Relaxed structures from a DFT study of an adlayer of acac on Si-terminated PtSi(011) (axes b < a < c)

They can include metastable forms and reference structures, such as a clean host or a free molecule. Learned potentials proposed many of the starting structures, and made any amorphous part.

A slab (C20H28O8Pt48Si48), relaxed in rev-vdW-DF2 with the first 48 atoms held:
152
Lattice="13.2958 0 0 -5.9615 11.8844 0 0 0 27.5" pbc="T T F"
Si 6.135 1.099 6
Si 12.101 1.52 6
Si 1.321 4.07 6
Si 7.286 4.491 6
Si -3.494 7.041 6
Si 2.472 7.462 6
Si 4.988 10.012 6
Si -2.342 10.433 6
Pt 3.877 0.831 6.859
Pt 8.06 2.352 6.859
Pt -0.938 3.802 6.859
Pt 3.245 5.323 6.859
Pt 7.544 6.773 6.859
Pt -1.569 8.294 6.859
Pt 2.729 9.744 6.859
Pt 6.912 11.265 6.859
Pt 10.164 0.376 7.21
Pt 1.167 1.826 7.21
Pt 5.35 3.347 7.21
Pt 9.648 4.797 7.21
Pt 0.535 6.318 7.21
Pt 4.834 7.768 7.21
Pt -4.279 9.289 7.21
Pt 0.019 10.739 7.21
Si 7.906 0.108 8.069
Si 10.422 2.658 8.069
Si 3.091 3.079 8.069
Si 5.607 5.629 8.069
Si -1.723 6.051 8.069
Si 0.793 8.601 8.069
Si 6.758 9.022 8.069
Si -4.021 11.572 8.069
Si 4.608 0.151 9.099
Si 7.124 2.701 9.099
Si -0.206 3.122 9.099
Si 2.31 5.672 9.099
Si 8.275 6.093 9.099
Si -2.505 8.643 9.099
Si 3.461 9.065 9.099
Si 5.977 11.615 9.099
Pt 0.567 0.984 9.958
Pt 4.866 2.433 9.958
Pt 9.049 3.955 9.958
Pt 0.051 5.405 9.958
Pt 4.234 6.926 9.958
Pt 8.533 8.376 9.958
Pt -0.58 9.897 9.958
Pt 3.719 11.347 9.958
Pt 6.942 0.477 10.273
Pt 11.165 1.944 10.295
Pt 2.128 3.448 10.273
Pt 6.351 4.915 10.295
Pt -2.687 6.419 10.273
Pt 1.538 7.887 10.294
Pt 5.795 9.39 10.273
Pt -3.277 10.858 10.294
Si 2.859 1.295 11.047
Si -1.956 4.266 11.046
Si 6.525 7.238 11.045
Si 1.712 10.209 11.047
Si 8.928 1.643 11.111
Si 4.114 4.614 11.109
Si -0.7 7.586 11.107
Si 7.781 10.557 11.108
Si -0.461 1.176 12.279
Si 5.538 1.631 12.286
Si 8.021 4.147 12.279
Si 0.724 4.601 12.284
Si 3.208 7.119 12.279
Si 9.204 7.573 12.284
Si -1.608 10.09 12.278
Si 4.39 10.546 12.286
Pt 1.536 2.4 13.023
Pt 10.017 5.372 13.025
Pt 5.203 8.343 13.024
Pt 0.388 11.313 13.022
Pt 3.575 0.385 13.121
Pt -1.24 3.356 13.119
Pt 7.241 6.327 13.118
Pt 2.428 9.299 13.121
Pt 10.498 0.922 13.174
Pt 7.846 1.897 13.24
Pt 5.684 3.893 13.171
Pt 3.032 4.867 13.238
Pt 0.871 6.865 13.165
Pt -1.783 7.838 13.234
Pt -3.944 9.836 13.168
Pt 6.698 10.809 13.236
Si 1.336 0.177 14.09
Si 3.745 2.651 14.096
Si 9.818 3.151 14.093
Si -1.065 5.622 14.089
Si 5.003 6.121 14.091
Si 7.414 8.594 14.091
Si 0.189 9.09 14.088
Si 2.595 11.564 14.098
H 7.346 4.347 15.741
H 2.519 7.291 15.746
O 1.339 0.515 15.786
H 12.131 1.326 15.752
O 3.784 2.325 15.788
O 9.837 3.5 15.788
O -0.998 5.297 15.779
O 5.016 6.464 15.787
O 7.469 8.267 15.782
O 0.184 9.423 15.784
H -2.327 10.207 15.761
O 2.621 11.239 15.792
C 0.849 1.6 16.408
C 9.361 4.595 16.406
C 4.533 7.556 16.405
C -0.314 10.505 16.407
C -0.614 1.573 16.68
C 7.895 4.598 16.667
C 3.069 7.544 16.672
C -1.775 10.462 16.685
C 1.861 11.785 16.746
C 3.034 2.861 16.755
C -1.731 5.815 16.767
C 6.729 8.794 16.76
C 1.672 2.605 16.924
C 10.201 5.577 16.938
C 5.365 8.549 16.929
C 0.501 11.521 16.913
H 8.98 1.675 16.996
H 4.206 4.623 17.025
H 7.54 5.568 17.036
H 2.706 8.511 17.044
H -0.985 2.531 17.065
H -0.531 7.553 17.075
H 7.915 10.543 17.05
H -2.154 11.417 17.07
H 12.444 0.768 17.4
H 7.639 3.808 17.398
H 2.822 6.751 17.402
H -2.001 9.656 17.409
H 5.951 0.316 17.599
C 8.552 0.866 17.615
H 1.167 3.282 17.617
C 3.776 3.808 17.634
H 9.707 6.252 17.642
H 4.866 9.225 17.628
C 7.483 9.722 17.649
C -0.966 6.725 17.665
H 9.409 0.362 18.094
H 4.632 3.289 18.1
H -0.112 6.181 18.105
H 8.338 9.189 18.101
H 7.908 1.293 18.395
H 3.141 4.226 18.425
H -1.585 7.128 18.476
H 6.856 10.132 18.451

A slab (C20H28O8Pt48Si48), relaxed in rev-vdW-DF2 with the first 48 atoms held:
152
Lattice="13.2958 0 0 -5.9615 11.8844 0 0 0 27.5" pbc="T T F"
Si 6.135 1.099 6
Si 12.101 1.52 6
Si 1.321 4.07 6
Si 7.286 4.491 6
Si -3.494 7.041 6
Si 2.472 7.462 6
Si 4.988 10.012 6
Si -2.342 10.433 6
Pt 3.877 0.831 6.859
Pt 8.06 2.352 6.859
Pt -0.938 3.802 6.859
Pt 3.245 5.323 6.859
Pt 7.544 6.773 6.859
Pt -1.569 8.294 6.859
Pt 2.729 9.744 6.859
Pt 6.912 11.265 6.859
Pt 10.164 0.376 7.21
Pt 1.167 1.826 7.21
Pt 5.35 3.347 7.21
Pt 9.648 4.797 7.21
Pt 0.535 6.318 7.21
Pt 4.834 7.768 7.21
Pt -4.279 9.289 7.21
Pt 0.019 10.739 7.21
Si 7.906 0.108 8.069
Si 10.422 2.658 8.069
Si 3.091 3.079 8.069
Si 5.607 5.629 8.069
Si -1.723 6.051 8.069
Si 0.793 8.601 8.069
Si 6.758 9.022 8.069
Si -4.021 11.572 8.069
Si 4.608 0.151 9.099
Si 7.124 2.701 9.099
Si -0.206 3.122 9.099
Si 2.31 5.672 9.099
Si 8.275 6.093 9.099
Si -2.505 8.643 9.099
Si 3.461 9.065 9.099
Si 5.977 11.615 9.099
Pt 0.567 0.984 9.958
Pt 4.866 2.433 9.958
Pt 9.049 3.955 9.958
Pt 0.051 5.405 9.958
Pt 4.234 6.926 9.958
Pt 8.533 8.376 9.958
Pt -0.58 9.897 9.958
Pt 3.719 11.347 9.958
Pt 6.942 0.478 10.27
Pt 11.166 1.945 10.293
Pt 2.128 3.45 10.271
Pt 6.35 4.915 10.295
Pt -2.686 6.42 10.271
Pt 1.536 7.886 10.295
Pt 5.795 9.391 10.271
Pt -3.276 10.857 10.293
Si 2.858 1.296 11.045
Si -1.956 4.267 11.047
Si 6.525 7.237 11.046
Si 1.709 10.209 11.043
Si 8.928 1.643 11.106
Si 4.114 4.614 11.112
Si -0.7 7.584 11.113
Si 7.782 10.556 11.107
Si -0.464 1.176 12.278
Si 5.533 1.634 12.287
Si 8.015 4.146 12.279
Si 0.72 4.605 12.289
Si 3.202 7.117 12.28
Si 9.203 7.572 12.286
Si -1.61 10.089 12.279
Si 4.388 10.543 12.284
Pt 1.533 2.398 13.018
Pt 10.015 5.367 13.018
Pt 5.202 8.34 13.02
Pt 0.387 11.313 13.021
Pt 3.572 0.387 13.118
Pt -1.241 3.358 13.121
Pt 7.239 6.327 13.118
Pt 2.423 9.298 13.115
Pt 10.496 0.924 13.163
Pt 7.843 1.894 13.231
Pt 5.677 3.894 13.177
Pt 3.029 4.868 13.239
Pt 0.863 6.865 13.179
Pt -1.785 7.838 13.24
Pt -3.948 9.836 13.165
Pt 6.697 10.807 13.232
Si 1.332 0.178 14.088
Si 3.737 2.652 14.105
Si 9.814 3.147 14.088
Si -1.079 5.623 14.109
Si 5 6.127 14.096
Si 7.413 8.593 14.095
Si 0.185 9.1 14.095
Si 2.599 11.565 14.091
H -2.279 10.363 15.75
O 1.318 0.501 15.773
H 12.101 1.315 15.771
O 3.759 2.31 15.788
O 9.793 3.464 15.774
H 7.274 4.266 15.782
O -1.071 5.281 15.793
O 5.006 6.472 15.781
H 2.523 7.382 15.755
O 7.481 8.247 15.774
O 0.199 9.449 15.78
O 2.681 11.218 15.769
C 0.823 1.576 16.421
C 9.292 4.533 16.426
C 4.542 7.561 16.427
C -0.26 10.542 16.422
C -0.638 1.525 16.704
C 2.996 2.866 16.744
C 7.833 4.47 16.715
C -1.84 5.843 16.74
C 3.077 7.569 16.693
C -1.725 10.562 16.686
C 6.754 8.778 16.767
C 1.96 11.74 16.771
C 1.639 2.591 16.922
C 10.101 5.557 16.921
H 4.167 4.636 16.989
H -0.688 7.628 16.964
C 5.391 8.537 16.952
C 0.596 11.509 16.955
H 9.157 1.57 17.089
H -1.011 2.465 17.13
H 2.738 8.522 17.115
H 7.98 10.502 17.067
H -2.06 11.526 17.091
H 7.455 5.402 17.153
H 12.429 0.69 17.392
H 7.612 3.626 17.394
H 2.807 6.744 17.378
H -2.001 9.752 17.385
H 1.13 3.268 17.614
C 3.728 3.834 17.608
H 9.588 6.233 17.61
C -1.12 6.83 17.592
H 6.078 0.297 17.672
C 8.709 0.746 17.671
H 4.907 9.21 17.665
C 7.531 9.684 17.658
H 9.553 0.18 18.105
H 4.576 3.326 18.099
H -0.267 6.337 18.092
H 8.374 9.128 18.107
H 3.082 4.271 18.38
H -1.772 7.27 18.358
H 8.1 1.152 18.488
H 6.915 10.101 18.465

A slab (C25H35O10Pt48Si48), relaxed in rev-vdW-DF2 with the first 48 atoms held:
166
Lattice="13.2958 0 0 -5.9615 11.8844 0 0 0 27.5" pbc="T T F"
Si 6.135 1.099 6
Si 12.101 1.52 6
Si 1.321 4.07 6
Si 7.286 4.491 6
Si -3.494 7.041 6
Si 2.472 7.462 6
Si 4.988 10.012 6
Si -2.342 10.433 6
Pt 3.877 0.831 6.859
Pt 8.06 2.352 6.859
Pt -0.938 3.802 6.859
Pt 3.245 5.323 6.859
Pt 7.544 6.773 6.859
Pt -1.569 8.294 6.859
Pt 2.729 9.744 6.859
Pt 6.912 11.265 6.859
Pt 10.164 0.376 7.21
Pt 1.167 1.826 7.21
Pt 5.35 3.347 7.21
Pt 9.648 4.797 7.21
Pt 0.535 6.318 7.21
Pt 4.834 7.768 7.21
Pt -4.279 9.289 7.21
Pt 0.019 10.739 7.21
Si 7.906 0.108 8.069
Si 10.422 2.658 8.069
Si 3.091 3.079 8.069
Si 5.607 5.629 8.069
Si -1.723 6.051 8.069
Si 0.793 8.601 8.069
Si 6.758 9.022 8.069
Si -4.021 11.572 8.069
Si 4.608 0.151 9.099
Si 7.124 2.701 9.099
Si -0.206 3.122 9.099
Si 2.31 5.672 9.099
Si 8.275 6.093 9.099
Si -2.505 8.643 9.099
Si 3.461 9.065 9.099
Si 5.977 11.615 9.099
Pt 0.567 0.984 9.958
Pt 4.866 2.433 9.958
Pt 9.049 3.955 9.958
Pt 0.051 5.405 9.958
Pt 4.234 6.926 9.958
Pt 8.533 8.376 9.958
Pt -0.58 9.897 9.958
Pt 3.719 11.347 9.958
Pt 6.37 4.926 10.244
Pt 6.941 0.457 10.3
Pt 11.174 1.959 10.286
Pt 2.125 3.427 10.287
Pt -2.693 6.404 10.258
Pt 1.557 7.901 10.275
Pt 5.784 9.378 10.298
Pt -3.272 10.874 10.287
Si -0.699 7.6 11.037
Si 2.865 1.29 11.109
Si 8.936 1.64 11.099
Si -1.971 4.264 11.084
Si 4.117 4.621 11.05
Si 6.519 7.234 11.062
Si 1.711 10.201 11.116
Si 7.781 10.564 11.082
Si -0.47 1.22 12.299
Si 5.558 1.57 12.29
Si 8.069 4.136 12.278
Si 0.681 4.569 12.273
Si 3.215 7.155 12.277
Si 9.162 7.574 12.27
Si -1.616 10.153 12.285
Si 4.371 10.502 12.306
Pt 5.716 3.9 12.944
Pt 0.876 6.891 13.032
Pt 10.484 0.915 13.067
Pt 1.525 2.402 13.118
Pt 2.994 4.853 13.146
Pt 9.996 5.377 13.057
Pt 7.227 6.33 13.137
Pt -1.836 7.87 13.103
Pt -3.953 9.886 13.103
Pt 3.59 0.444 13.24
Pt 7.862 1.869 13.22
Pt -1.296 3.401 13.201
Pt 5.186 8.302 13.153
Pt 2.421 9.322 13.241
Pt 6.675 10.794 13.182
Pt 0.367 11.256 13.157
Si -1.075 5.731 13.982
Si 4.973 6 14.048
Si 1.299 0.197 14.089
Si 3.855 2.77 14.097
Si 7.459 8.598 14.098
Si 0.134 8.97 14.126
Si 2.63 11.604 14.16
Si 9.789 3.084 14.353
O 8.625 3.945 15.436
O 4.361 2.878 15.743
O 4.914 5.824 15.713
O -0.995 5.971 15.677
O 0.967 0.314 15.798
H 7.185 1.91 15.784
O 7.822 8.224 15.765
O -0.14 8.9 15.82
H 6.026 10.667 15.787
O 10.615 2.402 15.853
H 1.498 4.371 15.868
O 2.804 11.518 15.874
H -3.24 6.929 16.134
H 6.192 0.522 16.163
H -0.081 3.742 16.341
C 0.089 5.864 16.448
C 8.9 8.702 16.421
C -5.243 10.995 16.361
C -4.2 10.075 16.5
C 6.996 1.161 16.572
C 0.666 4.505 16.591
H 7.396 5.945 16.568
H -3.175 10.453 16.582
C 8.708 4.273 16.695
C 6.642 10.752 16.712
C 8.198 0.322 16.868
C 3.8 3.247 16.899
C 4.305 5.754 16.879
C -3.435 7.686 16.911
C 0.329 8.343 16.928
H 3.662 7.79 17
H 2.339 1.7 17.076
C 10.662 2.897 17.06
H 6.646 4.448 17.126
C 0.57 6.977 17.129
C 7.558 5.061 17.206
H -2.486 8.153 17.206
H 6.237 11.631 17.231
H 6.485 9.855 17.32
H -0.742 1.953 17.403
C 3.829 4.548 17.409
H 6.638 1.664 17.48
C 9.772 3.871 17.502
H 1.073 4.338 17.597
C 4.219 7.051 17.604
C 3.173 2.128 17.662
H 5.225 7.488 17.73
H 1.694 9.771 17.697
H 3.9 1.308 17.799
H 9.452 7.159 17.791
C 11.68 2.293 17.973
H 1.227 6.758 17.976
C 0.72 9.332 17.972
H -0.011 10.153 18.01
O 4.057 10.152 18.111
C 8.663 0.226 18.159
H 7.701 5.362 18.252
H 3.387 4.646 18.403
H 11.233 1.413 18.464
H 9.828 4.222 18.531
H 2.801 2.447 18.644
H 3.745 6.958 18.589
C 3.642 11.154 18.707
H -1.312 3.002 18.756
H 8.191 0.903 18.875
H 0.817 8.873 18.965
C 4.053 11.371 20.161
H 5.081 11.012 20.304
H 9.931 0.534 20.484
H 3.398 10.764 20.808

A slab (C25H35O10Pt48Si48), relaxed in rev-vdW-DF2 with the first 48 atoms held:
166
Lattice="13.2958 0 0 -5.9615 11.8844 0 0 0 27.5" pbc="T T F"
Si 6.135 1.099 6
Si 12.101 1.52 6
Si 1.321 4.07 6
Si 7.286 4.491 6
Si -3.494 7.041 6
Si 2.472 7.462 6
Si 4.988 10.012 6
Si -2.342 10.433 6
Pt 3.877 0.831 6.859
Pt 8.06 2.352 6.859
Pt -0.938 3.802 6.859
Pt 3.245 5.323 6.859
Pt 7.544 6.773 6.859
Pt -1.569 8.294 6.859
Pt 2.729 9.744 6.859
Pt 6.912 11.265 6.859
Pt 10.164 0.376 7.21
Pt 1.167 1.826 7.21
Pt 5.35 3.347 7.21
Pt 9.648 4.797 7.21
Pt 0.535 6.318 7.21
Pt 4.834 7.768 7.21
Pt -4.279 9.289 7.21
Pt 0.019 10.739 7.21
Si 7.906 0.108 8.069
Si 10.422 2.658 8.069
Si 3.091 3.079 8.069
Si 5.607 5.629 8.069
Si -1.723 6.051 8.069
Si 0.793 8.601 8.069
Si 6.758 9.022 8.069
Si -4.021 11.572 8.069
Si 4.608 0.151 9.099
Si 7.124 2.701 9.099
Si -0.206 3.122 9.099
Si 2.31 5.672 9.099
Si 8.275 6.093 9.099
Si -2.505 8.643 9.099
Si 3.461 9.065 9.099
Si 5.977 11.615 9.099
Pt 0.567 0.984 9.958
Pt 4.866 2.433 9.958
Pt 9.049 3.955 9.958
Pt 0.051 5.405 9.958
Pt 4.234 6.926 9.958
Pt 8.533 8.376 9.958
Pt -0.58 9.897 9.958
Pt 3.719 11.347 9.958
Pt 6.366 4.932 10.242
Pt 6.935 0.46 10.298
Pt 11.173 1.956 10.283
Pt 2.125 3.419 10.307
Pt -2.693 6.4 10.272
Pt 1.557 7.901 10.276
Pt 5.781 9.374 10.282
Pt -3.26 10.877 10.283
Si -0.694 7.595 11.039
Si 7.783 10.569 11.043
Si 2.852 1.286 11.137
Si 8.933 1.641 11.09
Si -1.953 4.256 11.078
Si 4.11 4.623 11.059
Si 6.521 7.234 11.067
Si 1.7 10.205 11.107
Si -0.448 1.221 12.297
Si 5.528 1.583 12.3
Si 8.043 4.158 12.271
Si 0.706 4.551 12.285
Si 3.203 7.149 12.278
Si 9.17 7.57 12.261
Si -1.6 10.153 12.288
Si 4.343 10.53 12.293
Pt 5.708 3.931 12.942
Pt 0.871 6.885 13.036
Pt 10.501 0.95 13.109
Pt 9.989 5.357 13.075
Pt -1.833 7.848 13.1
Pt 5.174 8.316 13.109
Pt -3.931 9.888 13.054
Pt 6.652 10.802 13.116
Pt 7.823 1.876 13.195
Pt 1.51 2.357 13.222
Pt -1.251 3.392 13.197
Pt 2.989 4.846 13.167
Pt 7.238 6.367 13.171
Pt 2.408 9.326 13.223
Pt 0.361 11.271 13.167
Pt 3.576 0.449 13.28
Si -1.065 5.718 14.02
Si 7.449 8.68 14.044
Si 1.264 0.072 14.129
Si 3.864 2.774 14.107
Si 9.786 3.109 14.131
Si 4.971 6.024 14.058
Si 0.133 8.971 14.126
Si 2.636 11.627 14.133
O 4.452 2.985 15.719
H 7.996 5.26 15.705
O -0.999 5.977 15.707
O 4.987 5.974 15.741
H -3.384 7.318 15.699
O 7.66 8.806 15.737
O 0.77 0.084 15.809
O 9.747 3.163 15.816
H 7.107 3.749 15.815
O -0.159 8.893 15.82
O 2.642 11.579 15.817
H 5.416 11.613 15.927
H 0.99 4.093 15.975
H 4.746 9.978 15.959
C 7.767 4.422 16.39
C 8.786 8.958 16.46
H 7.29 1.606 16.599
C 0.013 5.874 16.562
C 4.839 10.906 16.55
C -3.695 7.732 16.675
C 3.833 3.339 16.846
C 9.018 3.722 16.792
C 3.502 11.488 16.847
H 2.267 1.927 16.862
C 0.464 4.498 16.866
C 4.392 5.832 16.907
C 0.287 8.372 16.948
H -0.403 3.838 17.043
C -4.92 11.397 16.954
H 6.267 0.269 17.067
C -4.259 10.147 17.103
C 0.511 7.008 17.198
H 9 6.952 17.172
H 3.67 7.82 17.16
H 7.221 4.801 17.263
H -2.794 7.936 17.267
C 3.876 4.623 17.389
C 6.827 1.129 17.472
C 3.099 2.235 17.519
H 5.396 10.704 17.473
H 3.755 1.356 17.634
H 1.149 4.472 17.719
C 4.314 7.097 17.696
H 1.449 10.009 17.684
H 5.312 7.563 17.761
H 0.201 1.245 17.94
O 11.492 2.466 17.919
H 6.132 1.822 17.963
C 0.599 9.379 18
H -3.58 10.086 17.961
C 9.08 0.008 18.091
C 9.403 3.607 18.098
H 1.113 6.809 18.087
H -0.258 10.06 18.128
C 0.622 0.261 18.175
H 3.419 4.703 18.377
C 7.848 0.682 18.497
H 2.693 2.528 18.494
C 10.572 2.912 18.618
H 3.916 6.94 18.706
H 7.18 11.569 18.708
H 8.714 4.024 18.835
H 1.465 0.352 18.879
H 3.827 11.725 18.905
H 0.838 8.916 18.964
O 7.647 0.905 19.699
C 10.597 2.738 20.125
H 9.747 2.108 20.436
H 11.54 2.272 20.433
H 10.479 3.709 20.632

A slab (C25H35O10Pt48Si48), relaxed in rev-vdW-DF2 with the first 48 atoms held:
166
Lattice="13.2958 0 0 -5.9615 11.8844 0 0 0 27.5" pbc="T T F"
Si 6.135 1.099 6
Si 12.101 1.52 6
Si 1.321 4.07 6
Si 7.286 4.491 6
Si -3.494 7.041 6
Si 2.472 7.462 6
Si 4.988 10.012 6
Si -2.342 10.433 6
Pt 3.877 0.831 6.859
Pt 8.06 2.352 6.859
Pt -0.938 3.802 6.859
Pt 3.245 5.323 6.859
Pt 7.544 6.773 6.859
Pt -1.569 8.294 6.859
Pt 2.729 9.744 6.859
Pt 6.912 11.265 6.859
Pt 10.164 0.376 7.21
Pt 1.167 1.826 7.21
Pt 5.35 3.347 7.21
Pt 9.648 4.797 7.21
Pt 0.535 6.318 7.21
Pt 4.834 7.768 7.21
Pt -4.279 9.289 7.21
Pt 0.019 10.739 7.21
Si 7.906 0.108 8.069
Si 10.422 2.658 8.069
Si 3.091 3.079 8.069
Si 5.607 5.629 8.069
Si -1.723 6.051 8.069
Si 0.793 8.601 8.069
Si 6.758 9.022 8.069
Si -4.021 11.572 8.069
Si 4.608 0.151 9.099
Si 7.124 2.701 9.099
Si -0.206 3.122 9.099
Si 2.31 5.672 9.099
Si 8.275 6.093 9.099
Si -2.505 8.643 9.099
Si 3.461 9.065 9.099
Si 5.977 11.615 9.099
Pt 0.567 0.984 9.958
Pt 4.866 2.433 9.958
Pt 9.049 3.955 9.958
Pt 0.051 5.405 9.958
Pt 4.234 6.926 9.958
Pt 8.533 8.376 9.958
Pt -0.58 9.897 9.958
Pt 3.719 11.347 9.958
Pt 6.365 4.926 10.243
Pt 6.94 0.455 10.301
Pt 11.176 1.951 10.284
Pt 2.124 3.427 10.283
Pt -2.691 6.403 10.275
Pt 1.556 7.901 10.276
Pt 5.781 9.381 10.296
Pt -3.274 10.872 10.289
Si -0.697 7.6 11.042
Si 2.865 1.29 11.102
Si 8.941 1.633 11.092
Si -1.958 4.257 11.075
Si 4.11 4.625 11.052
Si 6.515 7.24 11.056
Si 1.708 10.201 11.114
Si 7.779 10.56 11.085
Si -0.458 1.216 12.295
Si 5.544 1.572 12.283
Si 8.046 4.145 12.267
Si 0.694 4.576 12.267
Si 3.212 7.164 12.279
Si 9.156 7.58 12.27
Si -1.62 10.137 12.29
Si 4.366 10.525 12.317
Pt 5.707 3.905 12.946
Pt 0.872 6.89 13.034
Pt 10.501 0.939 13.131
Pt 1.545 2.409 13.108
Pt 9.984 5.358 13.079
Pt 7.226 6.344 13.13
Pt -1.846 7.843 13.106
Pt -3.956 9.883 13.111
Pt 3.595 0.438 13.229
Pt 7.834 1.864 13.197
Pt -1.255 3.389 13.188
Pt 2.998 4.866 13.154
Pt 5.178 8.317 13.159
Pt 2.415 9.331 13.236
Pt 6.672 10.804 13.185
Pt 0.358 11.253 13.166
Si -1.069 5.715 14.013
Si 1.314 0.202 14.078
Si 3.845 2.772 14.098
Si 9.792 3.11 14.134
Si 4.98 6.012 14.05
Si 7.437 8.619 14.112
Si 0.126 8.959 14.127
Si 2.623 11.613 14.175
H 8.201 5.445 15.685
O 4.992 5.728 15.714
O -1.001 5.904 15.707
O 1.013 0.361 15.781
H 7.2 1.844 15.784
O 4.316 2.843 15.755
O 9.729 3.153 15.83
H 7.185 4.022 15.831
O 7.738 8.282 15.795
O -0.164 8.807 15.818
H 5.988 10.863 15.805
O 2.783 11.477 15.867
H 1.002 4.013 16.006
H -3.172 7.124 16.092
H 6.191 0.509 16.288
C 7.909 4.642 16.386
C -5.278 11.085 16.376
C 8.801 8.752 16.475
C 7.03 1.147 16.622
C 0.006 5.792 16.567
C -4.278 10.118 16.562
H -3.245 10.466 16.675
C 6.598 10.957 16.734
C 9.101 3.843 16.785
C 4.322 5.723 16.848
H 3.665 7.75 16.846
C 8.229 0.296 16.89
C 3.783 3.231 16.912
C 0.433 4.407 16.876
C -3.537 7.721 16.946
C 0.361 8.289 16.916
H -0.435 3.741 16.998
H 12.223 0.021 17.189
H 2.317 1.704 17.158
C 0.539 6.922 17.18
H 7.41 5.09 17.254
C 3.807 4.542 17.396
H 6.379 10.104 17.383
H 6.735 1.708 17.518
C 4.205 7.048 17.508
H -2.681 8.174 17.462
H 9.257 7.018 17.632
H 5.201 7.5 17.645
H 1.866 9.636 17.564
C 3.177 2.126 17.709
H 3.905 1.305 17.823
H 1.077 4.362 17.76
C 0.862 9.298 17.887
H 0.204 10.179 17.893
O 11.419 2.328 17.971
H 1.171 6.718 18.047
C 9.543 3.807 18.082
O 4.027 10.056 18.058
C 8.748 0.194 18.15
H 3.354 4.666 18.381
H 3.693 7.003 18.477
C 10.69 3.091 18.615
C 3.781 11.129 18.624
H 2.842 2.457 18.7
H 8.966 4.402 18.793
H 8.349 0.898 18.883
H 0.957 8.892 18.902
H 11.28 0.321 19.64
C 4.515 11.497 19.9
C 10.973 3.348 20.092
H -2.142 4.421 20.264
H 4.957 10.599 20.35
H 11.851 2.774 20.408
H 9.819 0.117 20.624
H 10.107 3.067 20.712
